Relaxed surfaces of Sc7N12Hf8Pb6 (P-3m1)

Miller indices refer to the conventional cell with roughly a = 3.2 Å, c = 57.8 Å. A slab's termination, or an adsorbate's site, needn't be the most stable one. Unless it was free, the lattice is the bulk crystal's, which may come from another functional.

A (0001) slab (8 Hf, 12 N, 6 Pb and 7 Sc atoms), relaxed in r2SCAN with the first 27 atoms held:
33
Lattice="3.2342 0 0 -1.6171 2.8009 0 0 0 69.1527" pbc="T T F"
Hf 0 1.867 12.633
Pb 1.617 0.934 15.291
Pb 0 1.867 19.067
Hf 1.617 0.934 21.725
N 0 0 22.96
Hf 0 1.867 24.193
Pb 1.617 0.934 26.858
Pb 0 1.867 30.642
Hf 1.617 0.934 33.296
N 0 0 34.484
Sc 0 1.867 35.814
N 1.617 0.934 37.127
Sc 0 0 38.332
N 0 1.867 39.733
Hf 1.617 0.934 40.982
N 0 0 42.229
Sc 0 1.867 43.61
N 1.617 0.934 44.847
Sc 0 0 46.147
N 0 1.867 47.448
Sc 1.617 0.934 48.685
N 0 0 50.066
Hf 0 1.867 51.312
N 1.617 0.934 52.561
Sc 0 0 53.963
N 0 1.867 55.168
Sc 1.617 0.934 56.481
Pb 0 1.867 7.508
Hf 1.617 0.934 10.162
N 0 0 11.394
N 0 0 57.811
Hf 0 1.867 58.998
Pb 1.617 0.934 61.655
